Relaxed structures: amorphous Hf oxynitride with 39% N

A learned potential made each cell by melting and quenching, and DFT then relaxed it at 0 K.

A cell of the glass, with its volume free (Hf37N24O38), relaxed in r2SCAN+rVV10:
99
Lattice="10.7713 0 0 0 10.7713 0 0 0 10.7713" pbc="T T T"
O 2.44 4.628 0.142
Hf 6.456 7.975 0.08
Hf 3.666 0.385 0.526
Hf 1.307 2.862 0.533
Hf 1.42 8.853 0.602
Hf 6.783 1.363 0.924
N 7.861 3 0.948
Hf 9.201 9.418 0.954
O 5.498 4.63 1.147
Hf 3.83 5.852 1.131
O 10.422 7.571 1.273
O 0.446 1.136 1.368
Hf 9.93 5.562 1.396
O 8.411 0.341 1.712
O 7.712 8.363 1.746
O 10.634 3.635 1.763
N 7.984 5.497 1.918
N 2.891 9.818 1.915
N 2.814 1.887 1.989
N 5.213 7.435 1.988
O 0.213 9.63 2.236
Hf 9.621 1.956 2.307
N 2.42 7.073 2.586
N 5.84 1.932 2.791
Hf 6.931 3.853 2.762
O 3.49 4.559 2.773
Hf 1.552 0.476 3.029
Hf 6.945 6.968 2.989
O 0.178 5.779 3.084
Hf 3.777 8.419 3.064
Hf 0.476 7.889 3.372
Hf 3.925 2.621 3.548
N 8.278 2.642 3.763
Hf 1.959 5.267 3.939
N 10.747 1.439 4.081
O 6.35 5.29 4.097
O 9.504 7.535 4.322
O 1.214 9.595 4.516
O 3.041 1.06 4.591
Hf 7.021 1.247 4.761
N 6.863 7.826 4.884
O 8.774 10.568 5.045
O 0.449 4.287 5.108
O 2.886 3.825 5.155
N 1.374 6.866 5.158
O 3.738 8.482 5.151
O 5.602 10.556 5.227
Hf 9.625 2.949 5.301
O 5.368 2.288 5.505
O 8.693 4.817 5.5
Hf 8.572 8.711 5.709
Hf 0.051 0.162 5.828
Hf 10.319 6.061 5.848
Hf 7.05 5.963 5.969
Hf 5.503 8.754 6.147
Hf 2.009 8.389 6.329
Hf 4.098 0.819 6.382
N 8.059 2.033 6.461
O 10.521 8.821 6.555
O 5.72 4.676 6.723
N 0.131 2.088 6.812
Hf 1.638 3.618 6.792
O 1.873 10.428 6.924
N 8.71 6.931 7.097
O 5.77 7.101 7.218
O 7.301 9.509 7.22
Hf 6.579 3.019 7.432
O 2.748 1.934 7.583
N 0.31 5.158 7.583
O 4.541 9.781 7.675
N 2.891 7.276 7.876
O 10.094 0.049 8.011
N 5.318 1.502 8.03
Hf 4.574 5.761 8.169
N 2.949 4.457 8.287
Hf 9.328 2.058 8.48
Hf 9.618 8.911 8.637
Hf 1.323 0.729 8.731
N 8.191 3.898 8.685
Hf 9.315 5.658 8.714
Hf 6.473 10.521 8.816
Hf 4.023 2.744 9.109
O 0.002 7.379 9.068
O 5.539 4.12 9.191
Hf 1.566 5.85 9.203
Hf 3.745 8.536 9.306
O 7.7 1.156 9.536
N 0.192 2.244 9.632
N 8.002 9.138 9.929
N 2.44 10.019 9.941
N 4.942 6.79 9.968
O 2.62 1.725 10.115
O 7.883 6.332 10.109
O 10.63 5.172 10.308
O 10.626 9.705 10.282
N 5.31 9.738 10.424
Hf 7.039 4.551 10.573
O 2.454 7.298 10.614
O 5.085 1.808 10.725

A cell of the glass, with its volume free (Hf37N24O38), relaxed in r2SCAN+rVV10:
99
Lattice="10.7598 0 0 0 10.7598 0 0 0 10.7598" pbc="T T T"
Hf 1.884 6.296 0
N 10.613 7.032 0.129
N 7.248 0.895 0.201
O 10.452 9.815 0.368
O 2.118 4.47 0.664
Hf 9.282 5.573 0.864
N 4.739 10.461 0.916
Hf 2.816 0.866 0.987
N 4.161 2.439 1.03
O 6.508 3.341 1.116
O 8.66 8.775 1.295
Hf 9.066 0.352 1.492
O 10.525 4.096 1.645
Hf 6.226 5.248 1.558
O 5.455 7.439 1.565
Hf 5.97 1.387 1.718
O 1.964 7.312 1.813
Hf 0.176 8.304 1.785
Hf 3.599 8.718 1.876
Hf 6.788 9.014 1.943
O 1.92 9.971 2.209
Hf 3.307 3.79 2.366
O 8.039 5.207 2.464
N 7.259 0.148 2.834
O 9.99 1.622 2.823
N 2.003 2.01 2.808
O 10.106 9.777 2.995
N 4.832 5.192 3.097
N 10.321 6.968 3.336
Hf 0.266 3.342 3.422
N 4.956 9.303 3.358
O 1.806 4.718 3.557
Hf 0.671 0.377 3.695
N 7.432 8.038 3.663
O 4.469 2.74 3.872
Hf 5.45 7.163 4.005
O 3.129 7.67 4.008
Hf 8.542 5.815 4.299
Hf 1.394 6.585 4.383
Hf 9.494 8.7 4.742
O 9.675 4.159 4.762
Hf 6.566 10.109 4.754
Hf 3.016 1.798 4.941
N 2.205 10.662 4.946
O 0.916 2.443 5.214
Hf 5.055 4.343 5.183
N 6.645 5.868 5.192
Hf 3.753 9.295 5.183
N 10.208 10.627 5.456
O 4.755 0.434 5.565
O 7.245 1.031 5.717
N 0.571 8.02 5.709
N 5.488 8.363 5.782
O 9.043 6.954 5.874
O 3.826 5.716 5.967
N 7.969 9.276 6.137
O 1.01 5.414 6.168
O 6.342 3.445 6.369
N 3.605 2.933 6.526
Hf 7.063 7.414 6.608
Hf 1.076 9.961 6.558
Hf 10.491 3.505 6.681
Hf 8.699 0.254 6.888
Hf 5.666 1.741 6.953
O 2.932 9.022 6.997
Hf 2.67 5.023 7.427
Hf 10.724 6.937 7.382
O 9.533 5.073 7.496
O 9.285 2.21 7.636
N 1.289 0.782 7.783
O 1.133 3.635 8.168
O 7.029 0.774 8.264
O 6.281 6.464 8.268
Hf 2.677 2.117 8.375
O 8.865 7.329 8.394
O 0.585 8.856 8.4
N 1.911 6.569 8.628
N 4.628 1.486 8.92
Hf 8.009 5.266 8.872
Hf 2.729 8.573 8.91
O 9.241 10.344 8.853
O 3.543 4.059 8.991
O 4.799 8.935 8.955
O 6.861 3.541 9.102
Hf 8.299 2.076 9.539
Hf 0.489 0.176 9.582
Hf 5.725 10.601 9.72
N 9.358 4.205 10.044
Hf 5.637 7.257 10.012
Hf 9.034 8.561 10.004
Hf 5.035 3.333 10.082
O 6.953 8.885 10.235
N 1.783 1.778 10.274
O 2.247 9.958 10.288
Hf 0.368 3.259 10.638
O 3.532 7.56 10.627
N 9.933 1.586 10.709
O 5.044 5.324 10.665
N 7.577 6.3 10.702

A cell of the glass, with its volume free (Hf37N24O38), relaxed in r2SCAN+rVV10:
99
Lattice="10.7711 0 0 0 10.7711 0 0 0 10.7711" pbc="T T T"
Hf 6.278 3.58 0.04
Hf 5.098 0.031 0.146
Hf 2.954 5.034 0.344
O 8.972 8.526 0.392
N 3.846 8.882 0.489
Hf 10.647 6.965 0.683
O 9.309 0.261 0.843
N 1.175 0.348 0.89
O 7.153 1.92 1.086
O 6.376 9.557 1.115
N 4.025 3.406 1.183
O 6.501 6.982 1.151
N 1.2 5.462 1.313
Hf 2.833 1.68 1.472
Hf 2.009 9.349 1.632
O 9.397 2.736 1.871
N 9.399 6.012 1.924
N 6.547 4.267 1.977
N 3.858 6.09 1.985
Hf 4.921 8.066 1.983
N 4.362 0.476 2.054
Hf 8.053 9.99 2.072
Hf 10.668 1.045 2.295
O 1.253 2.783 2.442
N 0.635 7.984 2.375
Hf 10.607 4.396 2.573
Hf 7.5 6.024 2.585
Hf 4.685 4.367 2.872
Hf 7.456 2.673 3.037
Hf 2.108 6.575 3.092
N 7.945 8.276 3.229
N 3.191 8.484 3.177
N 1.914 0.485 3.306
O 10.044 10.164 3.295
N 7.697 0.501 3.78
Hf 9.802 8.062 3.887
O 5.416 9.103 3.902
Hf 3.754 10.541 3.894
O 5.909 6.098 4.03
O 8.162 4.423 4.07
O 10.376 2.125 4.221
N 0.693 5.257 4.197
O 5.786 3.039 4.282
O 3.17 3.572 4.259
Hf 1.667 2.044 4.517
O 2.934 6.393 5.019
Hf 7.093 9.539 4.968
Hf 9.468 0.606 5.247
O 9.044 6.693 5.251
Hf 4.242 7.849 5.294
O 3.508 1.315 5.376
Hf 7.29 5.648 5.567
N 9.253 9.276 5.661
N 3.035 9.503 5.678
Hf 4.49 3.232 5.841
O 0.68 0.512 5.919
O 6.573 7.677 5.984
Hf 1.291 5.464 6.113
O 0.631 7.386 6.454
Hf 1.144 9.425 6.537
N 5.858 10.235 6.514
O 8.276 1.357 6.598
O 5.695 4.81 6.608
O 3.091 4.455 7.015
Hf 3.978 0.077 7.089
Hf 9.327 7.707 7.125
N 4.934 2.005 7.429
N 10.76 4.348 7.386
O 8.114 5.933 7.448
N 4.149 7.598 7.365
Hf 6.061 8.563 7.828
Hf 6.909 1.492 8.044
O 2.22 1.603 8.032
Hf 4.477 5.703 8.054
O 10.545 9.204 8.144
O 2.383 9.732 8.146
Hf 0.681 2.891 8.627
N 7.992 8.523 8.567
Hf 9.035 4.702 8.77
O 4.854 9.825 8.956
Hf 3.787 2.519 9.139
N 7.773 3.015 9.068
O 5.794 7.008 9.227
N 10.433 1.07 9.278
Hf 3.26 8.303 9.403
O 7.707 0.338 9.505
O 2.991 6.326 9.506
Hf 1.454 0.118 9.649
O 4.773 4.359 9.588
O 9.674 6.517 9.596
Hf 9.25 9.857 9.595
O 2.129 3.603 9.817
O 5.577 1.788 9.903
O 10.19 3.614 10.1
Hf 7.608 7.122 10.21
N 3.243 0.936 10.311
O 7.574 5.142 10.302
O 1.361 8.732 10.398
Hf 8.949 2.027 10.527

A cell of the glass, with its volume free (Hf36N24O36), relaxed in r2SCAN+rVV10:
96
Lattice="10.5857 0 0 0 10.5857 0 0 0 10.5857" pbc="T T T"
O 4.044 8.896 0.213
N 5.829 0.832 0.335
Hf 7.622 5.268 0.353
O 1.329 8.34 0.365
Hf 7.716 9.847 0.364
O 7.361 3.267 0.516
Hf 0.337 4.827 0.493
N 4.207 6.305 0.942
Hf 1.194 10.288 0.94
O 4.287 3.029 1.078
Hf 9.321 2.11 1.218
O 9.479 9.355 1.308
N 2.949 0.722 1.384
N 1.983 4.278 1.492
Hf 2.463 7.147 1.728
Hf 4.566 10.032 1.761
Hf 6.082 2.354 1.881
O 0.374 6.539 1.897
O 6.823 5.812 2.03
N 0.391 1.274 2.075
N 6.494 9.138 2.059
O 9.621 3.923 2.244
N 7.946 1.258 2.512
Hf 2.365 2.498 2.532
Hf 5.476 7.229 2.527
Hf 9.807 8.138 2.815
N 3.751 8.462 3.024
O 1.084 9.102 2.979
O 5.334 0.91 3.267
O 8.906 6.438 3.298
Hf 0.163 5.374 3.611
N 2.234 6.331 3.647
N 6.682 3.56 3.714
O 3.87 3.215 3.782
Hf 7.059 10.061 3.808
Hf 0.325 0.302 4.015
Hf 8.458 2.582 4.107
O 1.382 3.831 4.065
O 9.052 9.554 4.091
Hf 7.354 5.524 4.232
O 5.116 5.957 4.173
O 6.813 7.653 4.161
O 1.884 1.43 4.323
Hf 3.282 4.98 4.748
Hf 2.398 8.242 4.657
O 0.229 7.206 4.778
Hf 5.349 2.365 4.884
N 9.218 4.441 5.029
O 7.21 1.304 5.217
N 9.819 1.492 5.244
O 5.881 9.547 5.396
O 0.888 9.599 5.621
Hf 0.765 2.848 5.767
Hf 5.528 7.451 5.791
O 3.452 6.846 5.965
O 4.835 3.974 6.186
O 3.34 9.43 6.194
O 4.493 1.429 6.396
N 6.958 5.926 6.416
N 2.181 4.42 6.543
Hf 10.216 8.048 6.458
Hf 8.555 0.342 6.712
O 8.412 8.918 6.686
Hf 8.854 4.796 7.042
N 1.762 1.632 7.077
Hf 5.174 10.211 7.203
Hf 3.375 2.871 7.471
O 10.25 3.363 7.47
Hf 1.919 10.147 7.471
Hf 2.315 6.107 7.739
O 10.156 0.383 7.82
N 9.502 6.587 7.756
N 1.228 8.082 7.845
N 5.565 8.176 7.751
N 6.94 0.483 7.949
Hf 5.806 4.702 7.939
O 7.598 3.595 8.14
Hf 7.607 7.692 8.327
O 3.689 0.099 8.553
N 4.034 5.681 8.668
Hf 0.522 2.018 8.793
N 5.055 2.94 8.93
Hf 6.876 1.967 9.309
N 2.429 2.856 9.4
N 6.644 5.999 9.381
O 9.015 8.741 9.426
Hf 0.071 7.515 9.538
O 1.335 0.275 9.644
N 1.447 5.783 9.664
Hf 4.914 7.402 9.72
Hf 3.791 1.422 10.133
O 6.668 8.393 10.096
O 8.612 1.001 10.241
O 10.159 3.184 10.214
Hf 3.362 4.542 10.506
O 9.337 6.121 10.557

A cell of the glass, with its volume free (Hf37N24O38), relaxed in r2SCAN+rVV10:
99
Lattice="10.8482 0 0 0 10.8482 0 0 0 10.8482" pbc="T T T"
N 5.335 1.347 0.158
N 1.709 2.374 0.272
O 8.391 2.923 0.439
O 0.419 7.915 0.375
Hf 7.329 1.131 0.503
N 1.622 5.425 0.559
N 8.27 7.84 0.673
O 4.371 4.008 0.914
Hf 9.692 9.507 0.899
O 9.733 5.614 1.003
N 4.506 7.775 1.222
Hf 2.29 7.291 1.343
Hf 6.44 8.725 1.291
O 7.743 10.294 1.499
N 0.422 10.718 1.719
Hf 5.39 5.729 1.869
O 3.308 1.222 1.974
O 7.411 4.943 1.952
N 10.472 2.782 2.078
Hf 4.906 2.438 2.195
Hf 0.517 4.739 2.223
O 6.918 2.056 2.323
Hf 1.346 1.622 2.462
Hf 8.55 3.308 2.574
Hf 8.63 6.843 2.552
O 3.543 6.254 2.735
O 9.854 8.494 2.712
O 2.334 8.703 2.882
N 6.553 7.29 2.954
O 5.41 9.882 3.069
O 1.088 6.362 3.244
O 5.099 4.221 3.331
O 1.94 3.803 3.387
O 9.573 5.038 3.368
Hf 0.597 9.551 3.43
Hf 4.24 8.297 3.509
O 1.058 0.589 4.208
O 4.877 1.864 4.285
Hf 2.65 5.538 4.386
O 8.661 2.986 4.542
O 8.573 6.993 4.798
O 4.502 6.8 4.918
Hf 5.336 10.837 4.919
O 7.303 0.499 4.995
O 3.736 9.534 5.153
Hf 5.196 3.699 5.299
Hf 9.005 5.004 5.323
Hf 6.516 6.937 5.259
N 10.456 9.32 5.269
N 6.854 4.938 5.532
O 6.488 9.008 5.556
O 1.965 6.923 5.826
Hf 8.505 9.808 5.759
N 3.449 4.475 6.138
Hf 0.618 0.522 6.183
Hf 7.949 2.094 6.153
O 0.672 2.677 6.481
O 10.499 5.667 6.466
Hf 0.283 7.713 6.525
N 2.622 0.987 6.57
N 9.349 0.691 6.658
N 6.055 2.731 6.934
N 8.714 3.8 7.099
O 5.186 10.731 7.136
Hf 3.161 9.996 7.186
Hf 2.618 2.878 7.255
N 1.099 9.594 7.386
N 6.687 6.927 7.455
Hf 7.114 4.941 7.743
Hf 2.798 6.188 7.662
Hf 5.967 8.902 7.699
N 8.227 9.286 7.702
Hf 10.582 3.725 7.883
N 4.016 8.068 7.948
N 1.648 4.475 8.495
N 0.955 7.116 8.46
Hf 9.145 0.134 8.657
O 10.567 1.727 8.787
Hf 5.711 2.189 8.872
O 7.398 1.016 9.13
N 3.658 2.457 9.082
N 8.743 5.968 9.151
O 3.961 5.574 9.254
O 6.654 3.872 9.445
Hf 8.135 7.902 9.364
Hf 1.227 8.926 9.412
O 2.72 10.425 9.412
O 9.938 9.261 9.639
N 6.245 8.763 9.833
O 10.237 4.026 9.926
Hf 4.662 7.381 9.961
Hf 0.091 5.996 10.087
Hf 2.844 4.092 10.289
O 2.736 7.959 10.354
Hf 3.265 1.052 10.622
Hf 7.952 4.929 10.747
O 9.329 0.539 10.764
Hf 10.505 2.239 10.813
O 6.174 6.072 10.837

A cell of the glass, with its volume free (Hf37N24O38), relaxed in r2SCAN+rVV10:
99
Lattice="10.7645 0 0 0 10.7645 0 0 0 10.7645" pbc="T T T"
Hf 10.04 4.555 -0.001
N 6.376 7.501 0.136
N 4.34 9.399 0.107
O 2.813 3.76 0.332
Hf 1.358 2.043 0.515
Hf 10.353 7.487 0.476
Hf 2.412 8.638 0.629
Hf 4.321 0.656 0.854
Hf 2.554 5.621 1.012
Hf 8.885 10.573 1.095
O 7.062 4.189 1.219
Hf 7.536 6.079 1.193
O 10.595 0.988 1.501
O 5.613 2.086 1.532
O 0.209 3.608 1.668
N 9.539 5.877 1.71
N 1.278 7.227 1.847
Hf 5.618 8.546 1.82
O 2.819 1.668 1.906
O 8.28 1.915 2.07
O 9.892 8.884 2.064
O 1.807 9.842 2.108
O 4.161 6.972 2.205
N 7.335 9.803 2.23
N 4.49 10.248 2.745
O 7.006 7.171 2.86
Hf 10.044 2.364 3.043
Hf 6.693 3.093 2.962
O 2.319 5.055 2.969
Hf 0.242 5.543 3.11
Hf 2.661 0.465 3.443
Hf 0.796 8.584 3.499
O 5.525 4.611 3.705
Hf 8.359 8.691 3.748
O 0.884 1.413 3.943
O 8.159 4.101 3.957
Hf 3.777 5.954 4.057
O 10.734 3.934 4.313
N 10.431 7.052 4.341
O 6.483 1.809 4.506
O 10.017 9.756 4.467
Hf 5.524 10.701 4.474
O 2.582 7.481 4.747
O 3.907 1.292 4.77
O 1.811 9.923 4.816
O 9.326 1.735 4.946
Hf 7.039 5.432 4.999
N 7.293 9.839 5.207
O 7.903 7.294 5.309
O 5.302 6.716 5.434
Hf 0.142 0.451 5.585
N 3.476 4.521 5.658
O 4.674 9.296 5.75
Hf 4.846 2.682 5.978
Hf 7.825 1.005 6.209
Hf 9.884 3.591 6.152
Hf 9.993 6.813 6.362
Hf 6.428 8.338 6.426
Hf 2.681 8.791 6.384
N 6.138 4.26 6.505
O 8.635 5.235 6.479
N 5.9 1.076 6.821
Hf 2.05 3.866 6.938
N 0.593 2.183 6.963
O 1.08 10.19 7.089
N 0.434 5.175 7.159
Hf 4.654 5.637 7.161
O 0.933 7.798 7.235
O 9.357 0.18 7.32
N 8.417 2.722 7.338
N 3.485 2.294 7.592
N 9.047 8.144 7.626
O 3.564 7.423 7.736
O 3.317 10.147 7.898
N 6.345 6.554 8.102
Hf 1.995 0.927 8.238
Hf 7.39 4.514 8.226
Hf 5.114 0.125 8.351
N 3.087 4.862 8.446
N 6.197 9.187 8.369
Hf 10.524 9.325 8.463
Hf 1.71 6.472 8.704
Hf 9.617 1.81 8.81
Hf 7.828 7.764 9.205
O 0.296 0.414 9.405
N 5.882 3.774 9.418
Hf 3.922 3.216 9.452
Hf 4.924 7.891 9.511
O 0.297 2.959 9.793
O 8.563 3.462 9.762
N 1.033 8.416 9.904
O 5.559 1.167 9.994
N 2.892 1.264 10.097
N 8.729 6.146 10.083
O 8.315 0.951 10.211
O 9.151 9.086 10.294
N 0.848 5.734 10.427
O 3.271 6.903 10.363
Hf 6.951 2.512 10.706
